Relaxed structures: I41md NbP(001) on C2/c LaNbO4(110)

6 cells of NbP(001) on 2 of LaNbO4(110), with [100] along [1-10]; the film is strained by +2.3% and −3.1% in the plane and +0.5% along its normal. The learned potential PET-MAD placed the film on the substrate, for up to three pairs of terminations. DFT then relaxed up to 6 Å on each side of the interface, with the rest of the substrate held and the rest of the film rigid, and the same atoms of each slab alone.

The interface (16 La, 46 Nb, 64 O and 30 P atoms), relaxed in r2SCAN+rVV10:
156
Lattice="-2.3922 6.3679 0 -7.9931 -6.3679 0 0 0 48" pbc="T T F"
O -6.282 0.055 7.447
O -1.09 0.055 7.447
La -7.844 -1.843 7.771
La -2.652 -1.843 7.771
O -7.003 -4.028 8.083
O -4.203 2.34 8.083
O -4.345 -3.375 8.374
O -1.544 2.993 8.374
Nb -8.115 -5.416 8.71
Nb -5.315 0.952 8.71
O -9.17 -0.371 9.026
O -3.977 -0.371 9.026
O -6.664 -1.847 9.68
O -3.864 4.521 9.68
Nb -5.448 -3.285 9.894
Nb -2.648 3.083 9.894
O -6.377 1.132 10.298
O -1.185 1.132 10.298
O -6.517 -4.54 10.847
O -3.716 1.827 10.847
O -4.268 -2.556 11.123
O -1.468 3.812 11.123
La -8.078 -0.455 11.246
La -2.885 -0.455 11.246
La -8.27 -4.162 12.523
La -5.47 2.206 12.523
O -6.851 -2.099 12.6
O -4.051 4.269 12.6
O -9.732 -0.103 13.03
O -4.54 -0.103 13.03
O -7.136 0.564 13.352
O -1.943 0.564 13.352
Nb -5.674 -1.409 13.854
Nb -2.874 4.959 13.854
O -4.497 -2.82 14.092
O -1.697 3.548 14.092
O -7.055 -4.227 14.649
O -4.255 2.141 14.649
Nb -8.27 0.73 14.887
Nb -3.078 0.73 14.887
O -6.809 -1.243 15.388
O -1.616 -1.243 15.388
O -9.405 -0.576 15.711
O -4.212 -0.576 15.711
O -7.094 1.42 16.141
O -1.901 1.42 16.141
La -8.475 -2.885 16.218
La -5.674 3.483 16.218
La -5.878 -0.205 17.513
La -0.686 -0.205 17.513
O -7.259 -4.51 17.59
O -4.459 1.858 17.59
O -4.948 -2.515 18.02
O -2.147 3.853 18.02
O -7.544 -1.848 18.342
O -2.352 -1.847 18.342
Nb -6.082 -3.82 18.843
Nb -3.282 2.548 18.843
O -7.298 1.137 19.081
O -2.105 1.137 19.081
O -9.856 -0.271 19.638
O -4.663 -0.271 19.638
Nb -8.679 -1.682 19.877
Nb -3.486 -1.682 19.877
O -7.217 -3.654 20.378
O -4.417 2.714 20.378
O -4.621 -2.987 20.7
O -1.82 3.381 20.7
O -7.502 -0.992 21.13
O -2.309 -0.992 21.13
La -6.084 1.083 21.208
La -0.902 1.067 21.23
La -6.295 -2.629 22.449
O -10.1 -0.584 22.513
La -3.449 3.764 22.549
O -4.928 -0.492 22.709
O -7.846 1.416 22.778
O -2.546 1.445 23.167
O -7.951 -4.189 23.326
O -5.153 2.136 23.491
Nb -8.885 0.156 23.754
O -7.805 -1.35 23.988
Nb -3.778 0.229 23.955
O -2.534 -1.157 24.151
O -5.1 -2.711 24.564
O -2.196 3.59 24.738
Nb -0.919 2.231 24.982
Nb -6.323 2.287 25.012
O -7.811 -6.017 25.11
O -7.517 0.888 25.404
O -4.789 0.444 25.584
La -6.489 -1.306 25.946
La -3.628 5.025 26.099
O -2.06 1.116 26.175
O -7.724 -3.5 26.308
O -5.404 3.246 26.348
Nb -6.793 -3.777 28.184
Nb -1.939 1.498 28.162
Nb -3.772 -2.768 28.271
Nb -5.018 0.438 28.322
Nb -8.06 -0.594 28.579
Nb -3.017 4.714 28.615
P -7.799 -5.781 29.212
P -8.904 -2.83 29.208
P -5.885 -1.699 29.176
P -2.875 -0.598 29.164
P -7.067 1.551 29.205
P -4.021 2.516 29.198
Nb -7.417 -2.217 31.14
Nb -4.364 -1.141 31.131
Nb -1.31 -0.07 31.136
Nb -2.494 3.091 31.148
Nb -8.619 0.984 31.154
Nb -5.554 2.039 31.155
P -8.358 -4.329 32.119
P -5.287 -3.263 32.108
P -9.557 -1.143 32.113
P -6.49 -0.086 32.112
P -3.43 0.976 32.11
P -4.63 4.167 32.107
Nb -7.76 -5.919 34.001
Nb -8.956 -2.735 34.001
Nb -5.893 -1.674 34.001
Nb -2.83 -0.612 34.001
Nb -7.089 1.51 34.001
Nb -4.026 2.572 34.001
P -6.826 -3.797 34.959
P -3.762 -2.736 34.959
P -8.022 -0.613 34.959
P -4.959 0.448 34.959
P -1.896 1.509 34.959
P -3.092 4.693 34.959
Nb -8.354 -4.332 36.867
Nb -5.291 -3.271 36.867
Nb -9.55 -1.148 36.867
Nb -6.487 -0.087 36.867
Nb -3.424 0.974 36.867
Nb -4.62 4.158 36.867
P -7.42 -2.21 37.835
P -4.357 -1.149 37.835
P -1.294 -0.087 37.835
P -8.616 0.974 37.835
P -5.553 2.035 37.835
P -2.49 3.097 37.835
Nb -6.823 -3.804 39.76
Nb -3.76 -2.743 39.76
Nb -8.019 -0.62 39.76
Nb -4.956 0.441 39.76
Nb -1.893 1.503 39.76
Nb -3.089 4.687 39.76
P -7.758 -5.927 40.661
P -8.954 -2.744 40.661
P -5.891 -1.682 40.661
P -2.828 -0.621 40.661
P -7.087 1.502 40.661
P -4.024 2.563 40.661

The strained slab of I41md NbP(001) alone (30 Nb and 30 P atoms), relaxed in r2SCAN+rVV10:
60
Lattice="-2.3922 6.3679 0 -7.9931 -6.3679 0 0 0 25.6" pbc="T T F"
Nb -6.856 -3.799 6.604
Nb -3.788 -2.738 6.602
Nb -8.045 -0.618 6.6
Nb -4.986 0.444 6.602
Nb -1.92 1.506 6.603
Nb -3.121 4.69 6.601
P -7.784 -5.925 7.437
P -8.984 -2.737 7.438
P -5.918 -1.679 7.439
P -2.856 -0.616 7.438
P -7.116 1.507 7.436
P -4.051 2.567 7.437
Nb -7.45 -2.208 9.377
Nb -4.387 -1.147 9.377
Nb -1.324 -0.086 9.376
Nb -8.646 0.975 9.376
Nb -5.583 2.037 9.376
Nb -2.52 3.098 9.377
P -8.384 -4.331 10.34
P -5.321 -3.27 10.34
P -9.58 -1.147 10.34
P -6.517 -0.086 10.34
P -3.454 0.975 10.34
P -4.65 4.159 10.34
Nb -7.785 -5.923 12.226
Nb -8.981 -2.739 12.226
Nb -5.918 -1.678 12.226
Nb -2.855 -0.616 12.226
Nb -7.114 1.506 12.226
Nb -4.051 2.568 12.226
P -6.851 -3.801 13.185
P -3.788 -2.74 13.185
P -8.047 -0.617 13.185
P -4.984 0.444 13.185
P -1.921 1.505 13.185
P -3.117 4.689 13.185
Nb -8.379 -4.336 15.093
Nb -5.316 -3.275 15.093
Nb -9.575 -1.152 15.093
Nb -6.512 -0.091 15.093
Nb -3.449 0.971 15.093
Nb -4.645 4.155 15.093
P -7.445 -2.214 16.061
P -4.382 -1.153 16.061
P -1.319 -0.091 16.061
P -8.641 0.97 16.061
P -5.578 2.031 16.061
P -2.515 3.093 16.061
Nb -6.848 -3.808 17.985
Nb -3.785 -2.746 17.985
Nb -8.044 -0.624 17.985
Nb -4.981 0.437 17.985
Nb -1.918 1.499 17.985
Nb -3.114 4.683 17.985
P -7.783 -5.931 18.886
P -8.979 -2.747 18.886
P -5.916 -1.686 18.886
P -2.853 -0.625 18.886
P -7.112 1.498 18.886
P -4.049 2.559 18.886
